Relaxed structures: I4/mmm La2BiO2(101) on Fm-3m Na2Te(110)

5 cells of La2BiO2(101) on 4 of Na2Te(110), with [15-1] along [1-1-1]; the film is strained by +0.7% and −1.7% in the plane and +0.7% along its normal. The learned potential PET-MAD placed the film on the substrate, for up to three pairs of terminations. DFT then relaxed up to 6 Å on each side of the interface, with the rest of the substrate held and the rest of the film rigid, and the same atoms of each slab alone.

The interface (15 Bi, 30 La, 64 Na, 30 O and 32 Te atoms), relaxed in r2SCAN+rVV10:
171
Lattice="10.2155 7.2235 0 -10.2155 7.2235 0 0 0 43.2" pbc="T T F"
Na 0.009 1.986 6.836
Te -2.543 3.611 6.773
Te 2.564 3.611 6.773
Na -5.099 5.235 6.84
Na 0.009 5.235 6.84
Na 5.117 5.235 6.84
Na -5.098 9.209 6.836
Na 0.009 9.209 6.836
Na 5.117 9.209 6.836
Te -2.543 10.834 6.773
Te 2.564 10.834 6.773
Na 0.009 12.459 6.84
Te -0.001 0.002 9.214
Te -5.109 7.226 9.214
Te -0.001 7.226 9.214
Te 5.107 7.226 9.214
Na -2.553 1.822 9.281
Na 2.555 1.822 9.281
Na -2.555 5.4 9.278
Na 2.553 5.4 9.278
Na -2.553 9.046 9.281
Na 2.555 9.046 9.281
Na -2.555 12.624 9.278
Na 2.553 12.624 9.278
Na 0 1.806 11.822
Te -2.554 3.612 11.822
Te 2.554 3.612 11.822
Na -5.108 5.418 11.822
Na 0 5.418 11.822
Na 5.108 5.418 11.822
Na -5.108 9.029 11.822
Na 0 9.029 11.822
Na 5.108 9.029 11.822
Te -2.554 10.835 11.822
Te 2.554 10.835 11.822
Na 0 12.641 11.822
Te 0 0 14.376
Na -2.554 1.806 14.376
Na 2.554 1.806 14.376
Na -7.662 5.418 14.376
Na -2.554 5.418 14.376
Na 2.554 5.418 14.376
Na 7.662 5.418 14.376
Te -5.108 7.223 14.376
Te 0 7.223 14.376
Te 5.108 7.223 14.376
Na -2.554 9.029 14.376
Na 2.554 9.029 14.376
Na 0 1.806 16.93
Te -2.554 3.612 16.93
Te 2.554 3.612 16.93
Na -5.108 5.418 16.93
Na 0 5.418 16.93
Na 5.108 5.418 16.93
Na -5.108 9.029 16.93
Na 0 9.029 16.93
Na 5.108 9.029 16.93
Te -2.554 10.835 16.93
Te 2.554 10.835 16.93
Na 0 12.641 16.93
Te 0 0 19.483
Na -2.554 1.806 19.483
Na 2.554 1.806 19.483
Na -7.662 5.418 19.483
Na -2.554 5.418 19.483
Na 2.554 5.418 19.483
Na 7.662 5.418 19.483
Te -5.108 7.223 19.483
Te 0 7.223 19.483
Te 5.108 7.223 19.483
Na -2.554 9.029 19.483
Na 2.554 9.029 19.483
Na -5.153 8.943 21.929
Na 0.02 8.991 21.948
Na -0.067 1.794 22.08
Te -2.558 3.748 22.057
Te 2.697 3.721 22.12
Na -5.155 5.418 22.069
Na 0.022 5.365 22.069
Na 5.122 9.127 22.114
Te -2.604 10.733 22.093
Te 2.446 10.917 22.053
Na 5.572 5.734 22.194
Na -0.302 12.77 22.164
Na 2.691 6.526 23.393
Na -7.785 6.233 23.856
Na -2.563 6.524 23.879
Na -4.871 10.533 24.484
Na -1 10.223 24.644
Te 0.172 7.409 24.676
Te -5.252 7.464 24.66
Na -2.657 2.247 24.763
Na 1.76 2.5 24.791
Te 5.128 7.413 24.84
Te 10.028 7.35 24.768
Na 2.865 9.624 24.816
O -2.825 3.753 26.482
O 3.188 11.043 26.518
O 1.31 3.775 26.554
O 5.325 3.879 26.589
O -0.856 11.083 26.619
La -4.915 4.836 27.007
La -0.762 4.831 27.041
La 3.294 4.954 27.153
La -2.871 12.216 27.151
La 1.177 12.168 27.171
La -4.891 9.249 28.248
La 1.248 1.993 28.305
La 3.255 9.244 28.313
La 7.354 9.232 28.306
La -0.834 9.251 28.287
O -0.799 3.116 28.51
O 3.288 3.155 28.529
O -2.87 10.408 28.518
O 1.211 10.373 28.547
O 5.305 10.351 28.497
Bi -6.914 6.505 29.335
Bi -2.833 6.498 29.251
Bi 1.225 6.509 29.371
Bi -0.841 13.742 29.448
Bi 5.302 6.521 29.452
O 1.231 2.639 30.476
O -2.861 2.658 30.467
O -4.897 9.85 30.465
O -0.828 9.862 30.477
O 3.269 9.876 30.478
La -4.905 3.791 30.913
La -0.807 3.783 30.913
La 3.286 3.779 30.922
La -2.872 11.012 30.925
La 1.21 11.014 30.936
La -8.992 8.047 32.102
La -4.906 8.047 32.102
La -0.819 8.047 32.102
La 3.267 8.047 32.102
La 7.353 8.047 32.102
O -0.818 1.957 32.368
O -6.948 9.18 32.368
O -2.861 9.18 32.368
O 1.225 9.18 32.368
O 5.311 9.18 32.368
Bi -6.947 5.345 33.572
Bi -2.861 5.345 33.572
Bi 1.226 5.345 33.572
Bi 5.312 5.345 33.572
Bi -0.817 12.568 33.572
O 1.225 1.425 34.363
O -4.904 8.649 34.363
O -0.818 8.649 34.363
O 3.268 8.649 34.363
O 7.354 8.649 34.363
La -0.821 2.608 34.69
La 3.265 2.608 34.69
La -2.864 9.831 34.69
La 1.222 9.831 34.69
La 5.308 9.831 34.69
La -8.994 7.303 36.252
La -4.908 7.303 36.252
La -0.822 7.303 36.252
La 3.265 7.303 36.252
La 7.351 7.303 36.252
O -0.82 1.081 36.414
O -6.95 8.304 36.414
O -2.863 8.304 36.414
O 1.223 8.304 36.414
O 5.309 8.304 36.414
Bi -2.87 4.581 36.499
Bi 1.217 4.581 36.499
Bi 5.303 4.581 36.499
Bi -0.826 11.804 36.499
Bi 3.26 11.804 36.499

The strained slab of I4/mmm La2BiO2(101) alone (15 Bi, 30 La and 30 O atoms), relaxed in r2SCAN+rVV10:
75
Lattice="10.2155 7.2235 0 -10.2155 7.2235 0 0 0 23.04" pbc="T T F"
O -2.87 3.822 6.6
O 1.218 3.818 6.598
O 5.306 3.845 6.606
O -0.825 11.087 6.611
O 3.258 11.076 6.608
La -0.826 4.839 7.025
La 3.258 4.85 7.034
La -4.909 4.857 7.039
La -2.87 12.098 7.053
La 1.218 12.102 7.056
La -2.872 2.09 8.299
La 1.219 2.087 8.3
La -4.906 9.321 8.295
La -0.825 9.334 8.291
La 3.255 9.325 8.294
O -0.826 3.219 8.542
O 3.262 3.219 8.54
O 5.301 10.447 8.542
O -2.868 10.459 8.548
O 1.217 10.461 8.549
Bi -6.942 6.612 9.232
Bi -2.847 6.611 9.207
Bi 1.203 6.611 9.206
Bi 5.288 6.612 9.227
Bi -0.832 13.835 9.243
O -2.87 2.749 10.48
O 1.218 2.749 10.48
O -4.912 9.975 10.48
O -0.826 9.972 10.481
O 3.26 9.977 10.481
La -4.915 3.89 10.913
La -0.826 3.884 10.911
La 3.263 3.889 10.911
La -2.868 11.114 10.919
La 1.216 11.115 10.92
La 1.216 0.919 12.081
La -4.913 8.142 12.081
La -0.827 8.142 12.081
La 3.259 8.142 12.081
La 7.346 8.142 12.081
O -0.826 2.052 12.346
O -6.955 9.275 12.346
O -2.869 9.275 12.346
O 1.217 9.275 12.346
O 5.303 9.275 12.346
Bi -6.954 5.44 13.551
Bi -2.868 5.44 13.551
Bi 1.218 5.44 13.551
Bi 5.304 5.44 13.551
Bi -0.825 12.663 13.551
O 1.218 1.52 14.341
O -4.912 8.744 14.341
O -0.825 8.744 14.341
O 3.261 8.744 14.341
O 7.347 8.744 14.341
La -0.829 2.703 14.668
La 3.257 2.703 14.668
La -2.872 9.926 14.668
La 1.214 9.926 14.668
La 5.301 9.926 14.668
La -9.002 7.398 16.23
La -4.915 7.398 16.23
La -0.829 7.398 16.23
La 3.257 7.398 16.23
La 7.343 7.398 16.23
O -0.828 1.176 16.392
O -6.957 8.399 16.392
O -2.871 8.399 16.392
O 1.215 8.399 16.392
O 5.301 8.399 16.392
Bi -2.877 4.676 16.477
Bi 1.209 4.676 16.477
Bi 5.295 4.676 16.477
Bi -0.834 11.899 16.477
Bi 3.252 11.899 16.477

The interface (15 Bi, 30 La, 64 Na, 30 O and 32 Te atoms), relaxed in r2SCAN+rVV10:
171
Lattice="10.2155 7.2235 0 -10.2155 7.2235 0 0 0 44.8" pbc="T T F"
Te -2.543 3.611 7.123
Te 2.564 3.611 7.123
Te -2.543 10.834 7.123
Te 2.564 10.834 7.123
Na 0.009 1.986 7.185
Na -5.099 5.235 7.189
Na 0.009 5.235 7.189
Na 5.117 5.235 7.189
Na -5.098 9.209 7.185
Na 0.009 9.209 7.185
Na 5.117 9.209 7.185
Na 0.009 12.459 7.189
Te -0.001 0.002 9.563
Na -2.553 1.822 9.63
Na 2.555 1.822 9.63
Na -2.555 5.4 9.627
Na 2.553 5.4 9.627
Te -5.109 7.226 9.563
Te -0.001 7.226 9.563
Te 5.107 7.226 9.563
Na -2.553 9.046 9.63
Na 2.555 9.046 9.63
Na -2.555 12.624 9.627
Na 2.553 12.624 9.627
Na 0 1.806 12.171
Te -2.554 3.612 12.171
Te 2.554 3.612 12.171
Na -5.108 5.418 12.171
Na 0 5.418 12.171
Na 5.108 5.418 12.171
Na -5.108 9.029 12.171
Na 0 9.029 12.171
Na 5.108 9.029 12.171
Te -2.554 10.835 12.171
Te 2.554 10.835 12.171
Na 0 12.641 12.171
Te 0 0 14.725
Na -2.554 1.806 14.725
Na 2.554 1.806 14.725
Na -7.662 5.418 14.725
Na -2.554 5.418 14.725
Na 2.554 5.418 14.725
Na 7.662 5.418 14.725
Te -5.108 7.223 14.725
Te 0 7.223 14.725
Te 5.108 7.223 14.725
Na -2.554 9.029 14.725
Na 2.554 9.029 14.725
Na 0 1.806 17.279
Te -2.554 3.612 17.279
Te 2.554 3.612 17.279
Na -5.108 5.418 17.279
Na 0 5.418 17.279
Na 5.108 5.418 17.279
Na -5.108 9.029 17.279
Na 0 9.029 17.279
Na 5.108 9.029 17.279
Te -2.554 10.835 17.279
Te 2.554 10.835 17.279
Na 0 12.641 17.279
Te 0 0 19.833
Na -2.554 1.806 19.833
Na 2.554 1.806 19.833
Na -7.662 5.418 19.833
Na -2.554 5.418 19.833
Na 2.554 5.418 19.833
Na 7.662 5.418 19.833
Te -5.108 7.223 19.833
Te 0 7.223 19.833
Te 5.108 7.223 19.833
Na -2.554 9.029 19.833
Na 2.554 9.029 19.833
Na 0.013 1.895 22.263
Na 5.162 5.353 22.318
Na 5.14 9.088 22.287
Na -0.006 12.529 22.29
Te -2.543 3.693 22.43
Na -5.194 5.402 22.378
Na -5.143 9.034 22.353
Na 0.003 8.999 22.417
Te 2.549 10.812 22.445
Te 2.573 3.671 22.477
Na 0.061 5.467 22.483
Te -2.553 10.796 22.451
Te -0.034 14.367 24.619
Te 5.298 7.171 24.678
Na 2.691 8.839 24.733
Na -7.773 8.86 24.726
Na 7.744 8.885 24.699
Te -5.264 7.158 24.823
Na -2.661 8.913 24.804
Te 0.03 7.214 24.998
Na -2.686 5.372 25.096
Na 3.032 5.292 25.534
Na -2.412 12.571 25.513
Na 2.313 12.58 25.583
O 7.924 6.401 27.741
Bi -4.336 10.277 27.714
La -0.166 0.141 27.828
Bi -2.207 2.933 27.812
Bi 1.65 2.963 27.78
O -8.237 6.423 27.773
Bi 4.028 10.213 27.763
Bi -0.147 10.281 27.754
O 3.71 6.394 27.851
La 5.819 7.382 27.879
La -6.2 7.518 28.014
O -4.154 6.52 28.06
La 1.747 7.541 28.148
O -0.239 6.519 28.204
La -2.187 7.61 28.252
La 3.828 4.932 29.62
La -2.252 12.218 29.57
La 1.904 12.222 29.587
La -4.243 4.969 29.686
La -0.221 4.933 29.753
O 5.884 6.148 29.91
O -0.177 13.388 29.89
O -6.287 6.167 29.979
O 1.835 6.14 30.051
O -2.235 6.156 30.111
Bi 3.831 9.423 30.736
Bi -4.22 9.464 30.717
Bi -0.17 9.494 30.744
Bi -2.283 2.155 30.783
Bi 1.885 2.169 30.75
O -2.242 12.832 31.919
O 1.855 12.84 31.939
O -4.285 5.644 32.009
O 3.89 5.606 31.958
O -0.193 5.662 32.041
La 5.925 6.763 32.136
La -0.194 13.989 32.126
La -6.327 6.79 32.195
La 1.861 6.8 32.232
La -2.243 6.822 32.278
La -4.28 3.823 33.401
La -0.194 3.823 33.401
La 3.892 3.823 33.401
La -2.237 11.047 33.401
La 1.849 11.047 33.401
O -6.324 4.972 33.816
O -2.238 4.972 33.816
O 1.848 4.972 33.816
O 5.934 4.972 33.816
O -0.195 12.195 33.816
Bi -8.373 8.258 35.135
Bi -4.287 8.258 35.135
Bi -0.201 8.258 35.135
Bi 3.885 8.258 35.135
Bi 7.972 8.258 35.135
O -4.282 4.443 35.762
O -0.195 4.443 35.762
O 3.891 4.443 35.762
O -2.239 11.666 35.762
O 1.848 11.666 35.762
La -6.325 5.575 36.029
La -2.238 5.575 36.029
La 1.848 5.575 36.029
La 5.934 5.575 36.029
La -0.195 12.799 36.029
La -0.192 2.846 37.3
La 3.894 2.846 37.3
La -2.235 10.069 37.3
La 1.851 10.069 37.3
La 5.937 10.069 37.3
O -2.237 3.856 37.709
O 1.849 3.856 37.709
O -4.28 11.079 37.709
O -0.194 11.079 37.709
O 3.892 11.079 37.709

The strained slab of I4/mmm La2BiO2(101) alone (15 Bi, 30 La and 30 O atoms), relaxed in r2SCAN+rVV10:
75
Lattice="10.2155 7.2235 0 -10.2155 7.2235 0 0 0 23.04" pbc="T T F"
Bi -2.239 2.931 6.638
Bi 1.802 2.976 6.597
Bi -4.253 10.226 6.585
Bi -0.093 10.198 6.598
Bi 3.946 10.153 6.638
O 3.904 6.432 6.668
O 8.02 6.433 6.669
O -8.308 6.484 6.697
O -4.254 6.513 6.718
O -0.201 6.483 6.697
La -0.156 0.212 6.827
La 1.863 7.433 6.824
La 5.962 7.397 6.804
La -6.29 7.528 6.898
La -2.219 7.527 6.897
La 3.902 4.919 8.414
La -4.254 4.962 8.43
La -0.195 4.95 8.427
La -2.194 12.142 8.414
La 1.902 12.174 8.427
O 5.962 6.145 8.742
O -6.288 6.166 8.78
O -2.22 6.166 8.78
O 1.865 6.153 8.75
O -0.157 13.376 8.751
Bi -4.254 9.402 9.546
Bi -2.193 2.169 9.605
Bi 1.873 2.175 9.558
Bi -0.165 9.398 9.56
Bi 3.901 9.392 9.606
O 3.917 5.59 10.737
O -2.209 12.813 10.737
O -4.254 5.614 10.76
O -0.17 5.608 10.753
O 1.878 12.831 10.753
La -6.297 6.776 11.011
La -2.212 6.776 11.011
La 1.876 6.767 10.983
La 5.962 6.762 10.968
La -0.169 13.99 10.983
La -4.253 3.794 12.184
La -0.167 3.794 12.184
La 3.919 3.794 12.184
La -2.21 11.018 12.184
La 1.876 11.018 12.184
O -6.297 4.943 12.598
O -2.211 4.943 12.598
O 1.875 4.943 12.598
O 5.961 4.943 12.598
O -0.168 12.166 12.598
Bi -8.346 8.23 13.918
Bi -4.26 8.23 13.918
Bi -0.174 8.23 13.918
Bi 3.913 8.23 13.918
Bi 7.999 8.23 13.918
O -4.254 4.414 14.545
O -0.168 4.414 14.545
O 3.918 4.414 14.545
O -2.211 11.637 14.545
O 1.875 11.637 14.545
La -6.297 5.546 14.811
La -2.211 5.546 14.811
La 1.875 5.546 14.811
La 5.961 5.546 14.811
La -0.168 12.77 14.811
La -0.165 2.817 16.083
La 3.921 2.817 16.083
La -2.208 10.041 16.083
La 1.878 10.041 16.083
La 5.965 10.041 16.083
O -2.21 3.827 16.492
O 1.876 3.827 16.492
O -4.253 11.05 16.492
O -0.167 11.05 16.492
O 3.919 11.05 16.492
